Relaxed structures: P63/mmc Hf3Al3C5(0001) on I-42d AgGaSe2(101)

11 cells of Hf3Al3C5(0001) on 3 of AgGaSe2(101), with [1-100] along [010]; the film is strained by +4.3% and +2.8% in the plane and −1.8% along its normal. The learned potential PET-MAD placed the film on the substrate, for up to three pairs of terminations. DFT then relaxed up to 6 Å on each side of the interface, with the rest of the substrate held and the rest of the film rigid, and the same atoms of each slab alone.

The interface (30 Ag, 33 Al, 55 C, 30 Ga, 33 Hf and 60 Se atoms), relaxed in r2SCAN+rVV10:
241
Lattice="5.9815 0 0 -2.9908 18.7225 0 0 0 51.84" pbc="T T F"
Se 3.884 0.16 6.637
Se 0.893 6.401 6.637
Se 3.884 12.642 6.637
Ag 2.8 4.954 7.183
Ag -0.191 11.195 7.183
Ag 2.8 17.436 7.183
Ag 5.674 1.465 7.97
Ag 2.684 7.706 7.97
Ag -0.307 13.947 7.97
Se 4.622 3.883 8.463
Se 1.631 10.124 8.463
Se -1.359 16.365 8.463
Ga 0.081 5.856 8.799
Ga 3.072 12.096 8.799
Ga 0.081 18.337 8.799
Se 1.711 1.488 9.572
Se 4.702 7.729 9.572
Se 1.711 13.97 9.572
Ga 2.996 3.444 10.213
Ga 0.005 9.684 10.213
Ga 2.996 15.925 10.213
Se 1.492 5.259 10.697
Se -1.499 11.5 10.697
Se 1.492 17.741 10.697
Ag 0 1.016 11.518
Ag 2.991 7.256 11.518
Ag 0 13.497 11.518
Se 4.302 2.934 12.175
Se 1.311 9.175 12.175
Se -1.679 15.416 12.175
Ag 0 4.853 12.831
Ag 2.991 11.094 12.831
Ag 0 17.334 12.831
Se 1.495 0.619 13.649
Se 4.486 6.859 13.649
Se 1.495 13.1 13.649
Ga 2.991 2.449 14.143
Ga 0 8.69 14.143
Ga 2.991 14.931 14.143
Se 1.679 4.367 14.8
Se -1.311 10.608 14.8
Se 1.679 16.849 14.8
Ga 0 0.045 15.456
Ga 2.991 6.286 15.456
Ga 0 12.527 15.456
Se 4.486 1.875 15.951
Se 1.495 8.116 15.951
Se -1.495 14.357 15.951
Ag 0 3.882 16.768
Ag 2.991 10.123 16.768
Ag 0 16.364 16.768
Se 4.302 5.801 17.424
Se 1.311 12.041 17.424
Se -1.679 18.282 17.424
Ag 2.991 1.478 18.081
Ag 0 7.719 18.081
Ag 2.991 13.96 18.081
Se 1.495 3.485 18.898
Se -1.495 9.726 18.898
Se 1.495 15.967 18.898
Ga 2.991 5.315 19.393
Ga 0 11.556 19.393
Ga 2.991 17.797 19.393
Se 4.67 0.993 20.049
Se 1.679 7.234 20.049
Se -1.311 13.475 20.049
Ga 0 2.912 20.706
Ga 2.991 9.152 20.706
Ga 0 15.393 20.706
Se 4.486 4.742 21.201
Se 1.495 10.983 21.201
Se -1.495 17.224 21.201
Ag 2.991 0.508 22.018
Ag 0 6.749 22.018
Ag 2.991 12.989 22.018
Se 1.311 2.426 22.674
Se 4.302 8.667 22.674
Se 1.311 14.908 22.674
Ag 2.991 4.345 23.331
Ag 0 10.586 23.331
Ag 2.991 16.826 23.331
Se 4.486 0.111 24.148
Se 1.495 6.352 24.148
Se -1.495 12.592 24.148
Ga 0 1.941 24.643
Ga 2.991 8.182 24.643
Ga 0 14.423 24.643
Se 4.67 3.86 25.299
Se 1.679 10.1 25.299
Se -1.311 16.341 25.299
Ga 0 5.778 25.956
Ga 2.991 12.019 25.956
Ga 0 18.26 25.956
Se 1.495 1.368 26.451
Se 4.486 7.608 26.451
Se 1.495 13.849 26.451
Ag -0.167 9.727 27.169
Ag 2.814 15.994 27.161
Ag 2.909 3.46 27.294
Se -1.652 11.708 27.876
Se 1.331 17.953 27.939
Se 1.262 5.4 28.002
Ag 3.29 7.061 28.768
Ag 0.425 13.234 28.778
Ag 0.304 0.972 28.864
Se -1.358 15.165 28.921
Se 1.681 9.154 28.978
Se 4.538 2.931 29.372
Ga 3.035 10.94 29.747
Ga 0.04 16.893 29.694
Ga -0.017 4.822 30.011
Se 1.912 12.803 30.847
Se -1.119 18.706 30.844
Se -1.074 6.943 30.871
Ga 4.17 1.204 31.09
Ga 0.689 8.818 31.131
Se -1.013 10.672 31.119
Ga -2.265 14.566 31.084
Se 1.955 16.446 31.117
Se 1.757 4.253 31.514
Al 1.626 9.176 33.423
Al 1.618 12.644 33.416
Al -1.365 14.398 33.407
Al -1.349 17.869 33.426
Al 4.665 0.807 33.513
Al 1.652 2.572 33.531
Al 1.657 5.752 33.51
Al 4.619 7.453 33.457
Al -1.387 10.926 33.462
Al 1.602 16.114 33.462
Al 4.664 4.153 33.664
C 2.648 7.473 34.133
C 2.602 10.935 34.129
C -0.361 12.665 34.135
C -0.383 16.142 34.127
C 2.631 0.833 34.176
C -0.313 2.495 34.208
C -0.328 5.816 34.221
C -0.401 9.19 34.238
C 2.584 14.369 34.195
C 2.665 17.821 34.193
C 2.723 4.147 34.356
Hf 0.634 0.749 35.714
Hf 0.603 7.566 35.691
Hf 3.629 9.252 35.675
Hf 0.623 10.936 35.654
Hf 3.609 12.689 35.654
Hf 0.634 14.356 35.661
Hf -2.366 16.081 35.657
Hf 0.63 17.782 35.688
Hf 3.605 2.454 35.766
Hf 0.65 4.165 35.789
Hf 3.606 5.851 35.759
C 4.628 0.745 36.911
C 1.636 2.449 36.94
C 1.633 5.864 36.932
C 4.617 7.564 36.918
C 1.623 9.259 36.886
C -1.373 10.962 36.88
C 1.619 12.665 36.885
C -1.37 14.37 36.873
C 1.619 16.078 36.884
C -1.358 17.778 36.9
C 4.637 4.157 36.959
Hf 2.617 10.974 38.248
Hf -0.371 12.663 38.247
Hf 2.619 0.738 38.281
Hf -0.364 2.451 38.289
Hf 2.634 4.157 38.306
Hf -0.367 5.868 38.286
Hf 2.618 7.574 38.27
Hf -0.377 9.269 38.268
Hf 2.615 14.368 38.255
Hf -0.371 16.066 38.252
Hf 2.622 17.761 38.267
C 0.624 0.753 39.578
C 3.615 2.455 39.578
C 0.624 4.157 39.578
C 3.615 5.859 39.578
C 0.624 7.561 39.578
C 3.615 9.263 39.578
C 0.624 10.965 39.578
C 3.615 12.667 39.578
C 0.624 14.369 39.578
C -2.367 16.071 39.578
C 0.624 17.773 39.578
Hf 4.613 0.753 40.846
Hf 1.622 2.455 40.846
Hf 4.613 4.157 40.846
Hf 1.622 5.859 40.846
Hf 4.613 7.561 40.846
Hf 1.622 9.263 40.846
Hf -1.369 10.965 40.846
Hf 1.622 12.667 40.846
Hf -1.369 14.369 40.846
Hf 1.622 16.071 40.846
Hf -1.369 17.773 40.846
C 2.61 0.754 42.212
C -0.381 2.456 42.212
C 2.61 4.158 42.212
C -0.381 5.86 42.212
C 2.61 7.562 42.212
C -0.381 9.264 42.212
C 2.61 10.966 42.212
C -0.381 12.668 42.212
C 2.61 14.37 42.212
C -0.381 16.072 42.212
C 2.61 17.774 42.212
Al 0.615 0.755 43.097
Al 3.606 2.458 43.097
Al 0.615 4.16 43.097
Al 3.606 5.862 43.097
Al 0.615 7.564 43.097
Al 3.606 9.266 43.097
Al 0.615 10.968 43.097
Al 3.606 12.67 43.097
Al 0.615 14.372 43.097
Al -2.376 16.074 43.097
Al 0.615 17.776 43.097
C 0.616 0.751 45.057
C 3.607 2.453 45.057
C 0.616 4.155 45.057
C 3.607 5.857 45.057
C 0.616 7.559 45.057
C 3.607 9.261 45.057
C 0.616 10.963 45.057
C 3.607 12.665 45.057
C 0.616 14.367 45.057
C -2.375 16.069 45.057
C 0.616 17.771 45.057
Al 2.6 0.752 45.234
Al -0.391 2.454 45.234
Al 2.6 4.157 45.234
Al -0.391 5.859 45.234
Al 2.6 7.561 45.234
Al -0.391 9.263 45.234
Al 2.6 10.965 45.234
Al -0.391 12.667 45.234
Al 2.6 14.369 45.234
Al -0.391 16.071 45.234
Al 2.6 17.773 45.234

The strained slab of P63/mmc Hf3Al3C5(0001) alone (33 Al, 55 C and 33 Hf atoms), relaxed in r2SCAN+rVV10:
121
Lattice="5.9815 0 0 -2.9908 18.7225 0 0 0 25.6" pbc="T T F"
Al 4.641 0.752 6.957
Al 1.651 2.453 6.957
Al 4.641 4.155 6.957
Al 1.65 5.857 6.957
Al 4.641 7.559 6.957
Al 1.65 9.261 6.957
Al -1.34 10.963 6.957
Al 1.65 12.665 6.957
Al -1.341 14.368 6.957
Al 1.651 16.069 6.957
Al -1.341 17.771 6.957
C 2.652 0.75 7.43
C -0.338 2.453 7.43
C 2.652 4.155 7.43
C -0.339 5.857 7.43
C 2.653 7.559 7.43
C -0.339 9.261 7.43
C 2.652 10.963 7.43
C -0.339 12.665 7.43
C 2.652 14.367 7.43
C -0.338 16.069 7.43
C 2.652 17.772 7.43
Hf 0.637 0.751 9.137
Hf 3.628 2.453 9.136
Hf 0.637 4.156 9.137
Hf 3.628 5.858 9.137
Hf 0.637 7.56 9.136
Hf 3.628 9.262 9.137
Hf 0.637 10.964 9.136
Hf 3.628 12.666 9.136
Hf 0.637 14.368 9.137
Hf -2.354 16.07 9.136
Hf 0.637 17.772 9.137
C 4.63 0.751 10.266
C 1.639 2.453 10.266
C 4.63 4.155 10.266
C 1.639 5.857 10.266
C 4.63 7.559 10.266
C 1.639 9.261 10.266
C -1.352 10.963 10.266
C 1.639 12.665 10.266
C -1.352 14.367 10.266
C 1.639 16.069 10.266
C -1.352 17.771 10.266
Hf 2.631 0.751 11.641
Hf -0.36 2.453 11.641
Hf 2.631 4.155 11.641
Hf -0.36 5.857 11.641
Hf 2.631 7.559 11.641
Hf -0.36 9.261 11.641
Hf 2.631 10.963 11.641
Hf -0.36 12.665 11.641
Hf 2.631 14.367 11.641
Hf -0.36 16.07 11.641
Hf 2.631 17.772 11.641
C 0.636 0.751 12.945
C 3.627 2.453 12.945
C 0.636 4.155 12.945
C 3.627 5.857 12.945
C 0.636 7.559 12.945
C 3.627 9.261 12.945
C 0.636 10.963 12.945
C 3.627 12.665 12.945
C 0.636 14.367 12.945
C -2.354 16.069 12.945
C 0.636 17.771 12.945
Hf 4.626 0.751 14.212
Hf 1.635 2.453 14.212
Hf 4.626 4.155 14.212
Hf 1.635 5.857 14.212
Hf 4.626 7.559 14.212
Hf 1.635 9.261 14.212
Hf -1.356 10.963 14.212
Hf 1.635 12.665 14.212
Hf -1.356 14.367 14.212
Hf 1.635 16.069 14.212
Hf -1.356 17.771 14.212
C 2.623 0.752 15.578
C -0.368 2.454 15.578
C 2.623 4.156 15.578
C -0.368 5.858 15.578
C 2.623 7.56 15.578
C -0.368 9.262 15.578
C 2.623 10.964 15.578
C -0.368 12.666 15.578
C 2.623 14.368 15.578
C -0.368 16.07 15.578
C 2.623 17.772 15.578
Al 0.627 0.753 16.464
Al 3.618 2.455 16.464
Al 0.627 4.157 16.464
Al 3.618 5.859 16.464
Al 0.627 7.562 16.464
Al 3.618 9.264 16.464
Al 0.627 10.966 16.464
Al 3.618 12.668 16.464
Al 0.627 14.37 16.464
Al -2.363 16.072 16.464
Al 0.627 17.774 16.464
C 0.629 0.749 18.424
C 3.62 2.451 18.424
C 0.629 4.153 18.424
C 3.62 5.855 18.424
C 0.629 7.557 18.424
C 3.62 9.259 18.424
C 0.629 10.961 18.424
C 3.62 12.663 18.424
C 0.629 14.365 18.424
C -2.362 16.067 18.424
C 0.629 17.769 18.424
Al 2.613 0.75 18.601
Al -0.378 2.452 18.601
Al 2.613 4.154 18.601
Al -0.378 5.856 18.601
Al 2.613 7.559 18.601
Al -0.378 9.261 18.601
Al 2.613 10.963 18.601
Al -0.378 12.665 18.601
Al 2.613 14.367 18.601
Al -0.378 16.069 18.601
Al 2.613 17.771 18.601

The interface (30 Ag, 33 Al, 55 C, 30 Ga, 33 Hf and 60 Se atoms), relaxed in r2SCAN+rVV10:
241
Lattice="5.9815 0 0 -2.9908 18.7225 0 0 0 51.84" pbc="T T F"
Se 4.583 3.966 6.633
Se 1.592 10.207 6.633
Se -1.399 16.448 6.633
Se 1.618 1.597 7.453
Se 4.609 7.838 7.453
Se 1.618 14.079 7.453
Ga -0.353 5.726 7.723
Ga 2.638 11.967 7.723
Ga -0.353 18.207 7.723
Ga 2.992 3.384 8.308
Ga 0.001 9.625 8.308
Ga 2.992 15.865 8.308
Se 1.634 5.357 8.937
Se -1.356 11.598 8.937
Se 1.634 17.838 8.937
Ag 0.161 1.218 9.609
Ag 3.151 7.459 9.609
Ag 0.161 13.699 9.609
Se 4.273 2.935 10.328
Se 1.282 9.176 10.328
Se -1.709 15.416 10.328
Ag 0 4.845 10.948
Ag 2.991 11.086 10.948
Ag 0 17.327 10.948
Se 1.495 0.619 11.803
Se 4.486 6.859 11.803
Se 1.495 13.1 11.803
Ga 2.991 2.449 12.298
Ga 0 8.69 12.298
Ga 2.991 14.931 12.298
Se 1.679 4.367 12.954
Se -1.311 10.608 12.954
Se 1.679 16.849 12.954
Ga 0 0.045 13.61
Ga 2.991 6.286 13.61
Ga 0 12.527 13.61
Se 4.486 1.875 14.105
Se 1.495 8.116 14.105
Se -1.495 14.357 14.105
Ag 0 3.882 14.923
Ag 2.991 10.123 14.923
Ag 0 16.364 14.923
Se 4.302 5.801 15.579
Se 1.311 12.041 15.579
Se -1.679 18.282 15.579
Ag 2.991 1.478 16.235
Ag 0 7.719 16.235
Ag 2.991 13.96 16.235
Se 1.495 3.485 17.053
Se -1.495 9.726 17.053
Se 1.495 15.967 17.053
Ga 2.991 5.315 17.548
Ga 0 11.556 17.548
Ga 2.991 17.797 17.548
Se 4.67 0.993 18.204
Se 1.679 7.234 18.204
Se -1.311 13.475 18.204
Ga 0 2.912 18.86
Ga 2.991 9.152 18.86
Ga 0 15.393 18.86
Se 4.486 4.742 19.355
Se 1.495 10.983 19.355
Se -1.495 17.224 19.355
Ag 2.991 0.508 20.173
Ag 0 6.749 20.173
Ag 2.991 12.989 20.173
Se 1.311 2.426 20.829
Se 4.302 8.667 20.829
Se 1.311 14.908 20.829
Ag 2.991 4.345 21.485
Ag 0 10.586 21.485
Ag 2.991 16.826 21.485
Se 4.486 0.111 22.303
Se 1.495 6.352 22.303
Se -1.495 12.592 22.303
Ga 0 1.941 22.798
Ga 2.991 8.182 22.798
Ga 0 14.423 22.798
Se 4.67 3.86 23.454
Se 1.679 10.1 23.454
Se -1.311 16.341 23.454
Ga 0 5.778 24.11
Ga 2.991 12.019 24.11
Ga 0 18.26 24.11
Se 1.495 1.368 24.605
Se 4.486 7.608 24.605
Se 1.495 13.849 24.605
Ag 2.991 3.374 25.423
Ag 0 9.615 25.423
Ag 2.991 15.856 25.423
Se 1.311 5.293 26.079
Se -1.679 11.534 26.079
Se 1.311 17.774 26.079
Ag -0.085 1.032 26.678
Ag 2.894 7.29 26.692
Ag 0.038 13.441 26.78
Se 4.462 3.029 27.537
Se -1.504 15.457 27.546
Se 1.489 9.305 27.597
Ga -0.008 4.837 28.043
Ga 0.013 17.277 28.046
Ga 3.024 11.111 28.103
Se 1.66 0.505 28.582
Se 4.637 6.774 28.619
Se 1.641 12.979 28.828
Ga 2.951 2.397 29.318
Ga 0.033 8.584 29.396
Ga 2.993 14.904 29.392
Se 1.56 4.328 29.814
Se -1.376 10.545 29.922
Se 1.603 16.875 29.853
Ag 0.355 0.148 30.873
Ag 3.518 6.025 30.914
Se 4.458 1.955 31.137
Se 1.512 7.811 31.169
Ag 0.7 11.98 31.229
Se -1.497 14.515 31.227
Ag -0.607 17.202 31.319
Ag -0.388 4.449 31.572
Ag 2.764 10.188 31.725
Al 3.757 5.188 33.327
Al -2.099 18.657 33.33
Al 3.836 1.729 33.448
Al 0.83 6.933 33.405
Al 0.739 10.35 33.412
Al -2.176 15.286 33.436
Al 0.879 3.383 33.539
Al 3.818 8.516 33.531
Al 3.752 11.987 33.525
Al 0.814 13.585 33.49
Al 0.837 17.026 33.523
C -0.11 5.151 34.093
C 2.877 0.018 34.226
C -0.135 1.718 34.217
C 2.821 3.432 34.153
C 2.804 6.881 34.247
C -0.216 8.594 34.15
C 2.815 10.245 34.187
C 2.763 13.618 34.227
C -0.145 15.318 34.179
C 2.809 16.983 34.155
C -0.263 11.973 34.269
Hf 4.848 0.034 35.66
Hf 1.83 1.688 35.668
Hf 4.822 3.426 35.664
Hf 1.862 5.153 35.667
Hf 4.797 6.832 35.675
Hf 1.82 8.537 35.691
Hf -1.15 10.255 35.715
Hf 1.804 11.956 35.737
Hf -1.164 13.637 35.719
Hf 1.839 15.335 35.707
Hf -1.154 17.045 35.683
C 0.845 0.016 36.882
C 3.842 1.734 36.887
C 0.838 3.433 36.894
C 3.831 5.133 36.865
C 0.825 6.839 36.883
C 3.816 8.535 36.906
C 0.818 10.236 36.892
C 3.802 11.942 36.919
C 0.822 13.643 36.918
C -2.16 15.347 36.898
C 0.836 17.041 36.903
Hf -0.158 1.739 38.249
Hf 2.823 3.419 38.242
Hf -0.149 5.127 38.24
Hf 2.847 0.023 38.252
Hf 2.826 6.841 38.263
Hf -0.174 8.523 38.254
Hf 2.831 10.235 38.258
Hf -0.171 11.946 38.281
Hf 2.825 13.643 38.271
Hf -0.162 15.356 38.256
Hf 2.828 17.05 38.255
C 4.826 0.026 39.565
C 1.835 1.728 39.565
C 4.826 3.43 39.565
C 1.835 5.132 39.565
C 4.826 6.834 39.565
C 1.835 8.536 39.565
C -1.155 10.238 39.565
C 1.835 11.94 39.565
C -1.155 13.642 39.565
C 1.835 15.344 39.565
C -1.155 17.046 39.565
Hf 0.837 0.026 40.833
Hf 3.828 1.728 40.833
Hf 0.837 3.43 40.833
Hf 3.828 5.132 40.833
Hf 0.837 6.834 40.833
Hf 3.828 8.536 40.833
Hf 0.837 10.238 40.833
Hf 3.828 11.94 40.833
Hf 0.837 13.642 40.833
Hf -2.154 15.344 40.833
Hf 0.837 17.046 40.833
C 2.84 0.027 42.199
C -0.151 1.729 42.199
C 2.84 3.431 42.199
C -0.151 5.133 42.199
C 2.84 6.835 42.199
C -0.151 8.537 42.199
C 2.84 10.239 42.199
C -0.151 11.941 42.199
C 2.84 13.643 42.199
C -0.151 15.345 42.199
C 2.84 17.047 42.199
Al 4.835 0.029 43.084
Al 1.844 1.731 43.084
Al 4.835 3.433 43.084
Al 1.844 5.135 43.084
Al 4.835 6.837 43.084
Al 1.844 8.539 43.084
Al -1.147 10.241 43.084
Al 1.844 11.943 43.084
Al -1.146 13.645 43.084
Al 1.844 15.347 43.084
Al -1.147 17.049 43.084
C 4.834 0.024 45.044
C 1.843 1.726 45.044
C 4.834 3.428 45.044
C 1.843 5.13 45.044
C 4.834 6.832 45.044
C 1.843 8.534 45.044
C -1.148 10.236 45.044
C 1.843 11.938 45.044
C -1.148 13.64 45.044
C 1.843 15.342 45.044
C -1.148 17.044 45.044
Al 2.85 0.026 45.221
Al -0.141 1.728 45.221
Al 2.85 3.43 45.221
Al -0.141 5.132 45.221
Al 2.85 6.834 45.221
Al -0.141 8.536 45.221
Al 2.85 10.238 45.221
Al -0.141 11.94 45.221
Al 2.85 13.642 45.221
Al -0.141 15.344 45.221
Al 2.85 17.046 45.221

The interface (30 Ag, 33 Al, 55 C, 30 Ga, 33 Hf and 60 Se atoms), relaxed in r2SCAN+rVV10:
241
Lattice="5.9815 0 0 -2.9908 18.7225 0 0 0 51.84" pbc="T T F"
Se 4.583 3.966 6.57
Se 1.592 10.207 6.57
Se -1.399 16.448 6.57
Se 1.618 1.597 7.39
Se 4.609 7.838 7.39
Se 1.618 14.079 7.39
Ga -0.353 5.726 7.659
Ga 2.638 11.967 7.659
Ga -0.353 18.207 7.659
Ga 2.992 3.384 8.244
Ga 0.001 9.625 8.244
Ga 2.992 15.865 8.244
Se 1.634 5.357 8.874
Se -1.356 11.598 8.874
Se 1.634 17.838 8.874
Ag 0.161 1.218 9.545
Ag 3.151 7.459 9.545
Ag 0.161 13.699 9.545
Se 4.273 2.935 10.264
Se 1.282 9.176 10.264
Se -1.709 15.416 10.264
Ag 0 4.845 10.884
Ag 2.991 11.086 10.884
Ag 0 17.327 10.884
Se 1.495 0.619 11.74
Se 4.486 6.859 11.74
Se 1.495 13.1 11.74
Ga 2.991 2.449 12.234
Ga 0 8.69 12.234
Ga 2.991 14.931 12.234
Se 1.679 4.367 12.891
Se -1.311 10.608 12.891
Se 1.679 16.849 12.891
Ga 0 0.045 13.547
Ga 2.991 6.286 13.547
Ga 0 12.527 13.547
Se 4.486 1.875 14.042
Se 1.495 8.116 14.042
Se -1.495 14.357 14.042
Ag 0 3.882 14.859
Ag 2.991 10.123 14.859
Ag 0 16.364 14.859
Se 4.302 5.801 15.516
Se 1.311 12.041 15.516
Se -1.679 18.282 15.516
Ag 2.991 1.478 16.172
Ag 0 7.719 16.172
Ag 2.991 13.96 16.172
Se 1.495 3.485 16.989
Se -1.495 9.726 16.989
Se 1.495 15.967 16.989
Ga 2.991 5.315 17.484
Ga 0 11.556 17.484
Ga 2.991 17.797 17.484
Se 4.67 0.993 18.141
Se 1.679 7.234 18.141
Se -1.311 13.475 18.141
Ga 0 2.912 18.797
Ga 2.991 9.152 18.797
Ga 0 15.393 18.797
Se 4.486 4.742 19.292
Se 1.495 10.983 19.292
Se -1.495 17.224 19.292
Ag 2.991 0.508 20.109
Ag 0 6.749 20.109
Ag 2.991 12.989 20.109
Se 1.311 2.426 20.765
Se 4.302 8.667 20.765
Se 1.311 14.908 20.765
Ag 2.991 4.345 21.422
Ag 0 10.586 21.422
Ag 2.991 16.826 21.422
Se 4.486 0.111 22.239
Se 1.495 6.352 22.239
Se -1.495 12.592 22.239
Ga 0 1.941 22.734
Ga 2.991 8.182 22.734
Ga 0 14.423 22.734
Se 4.67 3.86 23.39
Se 1.679 10.1 23.39
Se -1.311 16.341 23.39
Ga 0 5.778 24.047
Ga 2.991 12.019 24.047
Ga 0 18.26 24.047
Se 1.495 1.368 24.541
Se 4.486 7.608 24.541
Se 1.495 13.849 24.541
Ag 2.991 3.374 25.359
Ag 0 9.615 25.359
Ag 2.991 15.856 25.359
Se 1.311 5.293 26.015
Se -1.679 11.534 26.015
Se 1.311 17.774 26.015
Ag 0.226 0.754 26.767
Ag 3.157 7.077 26.784
Ag 0.228 13.234 26.783
Se 4.581 2.81 27.324
Se -1.384 15.277 27.343
Se 1.588 9.126 27.374
Ga 0.019 4.657 27.94
Ga 3.062 10.922 28.003
Ga -0.014 17.176 27.953
Se 4.846 6.613 28.737
Se 1.631 0.226 28.878
Se 1.685 12.744 28.912
Ga 3.105 2.146 29.099
Ga 3.15 14.663 29.172
Ga 0.134 8.64 29.253
Se 1.756 16.644 29.575
Se 1.631 4.025 29.654
Se -1.221 10.594 29.676
Ag 2.738 6.286 30.162
Se 1.634 8.37 31.049
Se 4.251 1.647 31.08
Se -1.523 14.272 31.079
Ag 0.644 12.69 31.411
Ag 2.861 18.196 31.509
Ag 0.441 2.985 31.606
Ag 2.922 10.716 31.561
Ag 0.273 16.221 31.609
Al 4.102 2.69 33.494
Al 1.164 7.823 33.462
Al -1.863 12.976 33.48
Al 1.198 1.009 33.746
Al 1.207 4.477 33.677
Al 4.17 6.118 33.662
Al 4.191 9.452 33.707
Al 1.139 11.149 33.704
Al -1.87 16.27 33.663
Al 1.119 18.051 33.736
C 0.155 2.718 33.829
C 3.17 4.41 33.84
C 0.157 6.129 33.847
C 3.159 11.215 33.792
C 0.15 12.896 33.765
Al 1.187 14.605 33.763
C -2.839 18.017 33.804
C 3.135 1 33.94
C 3.142 7.792 33.881
C 0.148 9.488 33.908
C 3.12 14.616 33.938
C 0.13 16.316 33.856
Al 0.148 2.736 35.788
Al 3.178 4.397 35.793
Al 0.174 6.136 35.795
Al 3.127 7.793 35.815
Al 0.173 9.473 35.831
Al 3.165 11.22 35.769
Al 0.138 12.878 35.769
Al 0.146 16.322 35.816
Al -2.827 18.012 35.794
Al 3.169 1.033 35.862
Al 3.165 14.592 35.857
C 1.134 14.604 36.648
C 1.142 1.004 36.656
C 4.158 2.713 36.702
C 1.156 4.407 36.681
C 4.146 6.104 36.704
C 1.152 7.802 36.727
C 4.133 9.513 36.686
C 1.16 11.212 36.657
C -1.828 12.895 36.669
C -1.836 16.324 36.671
C 1.164 18.015 36.661
Hf 5.14 1.007 38.067
Hf 2.136 2.718 38.068
Hf 5.132 4.411 38.059
Hf 2.141 6.102 38.062
Hf -0.853 7.799 38.067
Hf 2.146 9.505 38.063
Hf -0.855 11.203 38.06
Hf 2.132 12.896 38.063
Hf -0.844 14.605 38.069
Hf 2.142 16.319 38.07
Hf -0.852 18.02 38.072
C 3.141 0.998 39.322
C 0.15 2.7 39.322
C 3.141 4.402 39.322
C 0.15 6.104 39.322
C 3.141 7.806 39.322
C 0.15 9.508 39.322
C 3.141 11.21 39.322
C 0.15 12.912 39.322
C 3.141 14.614 39.322
C 0.15 16.316 39.322
C -2.841 18.018 39.322
Hf 1.147 0.996 40.657
Hf 4.138 2.698 40.657
Hf 1.147 4.4 40.657
Hf 4.138 6.102 40.657
Hf 1.147 7.804 40.657
Hf 4.138 9.506 40.657
Hf 1.147 11.208 40.657
Hf -1.844 12.91 40.657
Hf 1.147 14.612 40.657
Hf -1.844 16.314 40.657
Hf 1.147 18.017 40.657
C 5.133 0.996 42.008
C 2.142 2.698 42.008
C 5.133 4.4 42.008
C 2.142 6.102 42.008
C -0.849 7.804 42.008
C 2.142 9.507 42.008
C -0.848 11.209 42.008
C 2.142 12.911 42.008
C -0.849 14.613 42.008
C 2.142 16.315 42.008
C -0.848 18.017 42.008
Hf 3.144 0.996 43.15
Hf 0.153 2.699 43.15
Hf 3.144 4.401 43.15
Hf 0.153 6.103 43.15
Hf 3.144 7.805 43.15
Hf 0.153 9.507 43.15
Hf 3.144 11.209 43.15
Hf 0.153 12.911 43.15
Hf 3.144 14.613 43.15
Hf 0.153 16.315 43.15
Hf -2.838 18.017 43.15
C 1.126 0.999 44.9
C 4.117 2.701 44.9
C 1.126 4.403 44.9
C 4.117 6.105 44.9
C 1.126 7.807 44.9
C 4.117 9.509 44.9
C 1.126 11.211 44.9
C -1.864 12.913 44.9
C 1.126 14.615 44.9
C -1.864 16.317 44.9
C 1.126 18.019 44.9
Al 5.12 0.999 45.29
Al 2.13 2.701 45.29
Al 5.12 4.403 45.29
Al 2.13 6.105 45.29
Al -0.861 7.807 45.29
Al 2.13 9.509 45.29
Al -0.861 11.211 45.29
Al 2.13 12.913 45.29
Al -0.861 14.615 45.29
Al 2.13 16.317 45.29
Al -0.861 18.019 45.29
